Relaxed crystal structures

Ba3Zr2O7 (I4/mmm), relaxed in HSE06:
{"group": "I4/mmm", "cell": {"a": 4.193, "c": 21.779}, "sites": [["Ba", "2a", 0, 0, 0], ["Ba", "4e", 0, 0, 0.186], ["Zr", "4e", 0, 0, 0.4027], ["O", "2b", 0, 0, 0.5], ["O", "4e", 0, 0, 0.3071], ["O", "8g", 0, 0.5, 0.0963]]}
